Relaxed structures from a DFT study of gaseous Ru(CO)4(thf); name: tetracarbonyl(tetrahydrofuran)ruthenium

They can include metastable forms and fragments. An ion may have rearranged or come apart. Learned potentials proposed many of the starting structures.

The neutral form of Ru(CO)4(thf) (8 C, 8 H, 5 O and 1 Ru atoms, singlet), relaxed in ωB97X-D3(BJ):
22
pbc="F F F"
Ru 1.79 0.04 0.689
C 2.089 0.423 -1.195
O 2.267 0.648 -2.306
C 1.416 1.459 1.975
O 1.229 2.292 2.74
C 3.612 0.161 1.031
O 4.737 0.238 1.236
C 1.748 -1.791 1.356
O 1.759 -2.865 1.758
C -2.33 -0.811 -0.767
C -2.201 0.694 -1.024
C -1.119 1.12 -0.034
O -0.355 -0.081 0.243
C -0.888 -1.203 -0.491
H -2.758 -1.361 -1.617
H -2.954 -1.006 0.12
H -3.141 1.243 -0.872
H -1.866 0.874 -2.058
H -0.433 1.883 -0.429
H -1.53 1.472 0.926
H -0.767 -2.096 0.137
H -0.305 -1.334 -1.418

The cation of Ru(CO)4(thf) (8 C, 8 H, 5 O and 1 Ru atoms, charge +1, doublet), relaxed in ωB97X-D3(BJ):
22
pbc="F F F"
Ru 1.784 0.205 0.576
C 2.288 -0.206 -1.305
O 2.562 -0.461 -2.37
C 1.207 0.981 2.318
O 0.866 1.392 3.312
C 3.595 0.669 0.961
O 4.673 0.929 1.193
C 1.957 -1.656 1.249
O 2.126 -2.698 1.653
C -2.37 -0.692 -0.713
C -2.254 0.805 -1.024
C -1.119 1.251 -0.115
O -0.274 0.066 0.023
C -0.918 -1.107 -0.554
H -2.875 -1.258 -1.508
H -2.921 -0.855 0.227
H -3.181 1.359 -0.822
H -1.987 0.962 -2.08
H -0.502 2.062 -0.528
H -1.465 1.528 0.894
H -0.758 -1.948 0.136
H -0.434 -1.326 -1.521

The anion of Ru(CO)4(thf) (8 C, 8 H, 5 O and 1 Ru atoms, charge -1, doublet), relaxed in ωB97X-D3(BJ):
22
pbc="F F F"
Ru -2.377 1.135 -0.245
C -2.593 -0.7 0.13
O -2.594 -1.821 0.437
C -0.951 2.107 0.505
O -0.031 2.596 1.024
C -3.764 1.807 0.902
O -4.592 2.208 1.608
C -1.671 0.973 -2.019
O -1.216 0.862 -3.082
C 0.921 -1.338 -0.636
C 1.824 -0.098 -0.801
C 2.468 0.074 0.593
O 2.176 -1.116 1.325
C 0.88 -1.52 0.88
H -0.08 -1.189 -1.062
H 1.377 -2.223 -1.109
H 2.58 -0.249 -1.587
H 1.232 0.789 -1.072
H 3.563 0.187 0.565
H 2.034 0.947 1.113
H 0.1 -0.873 1.324
H 0.714 -2.557 1.209
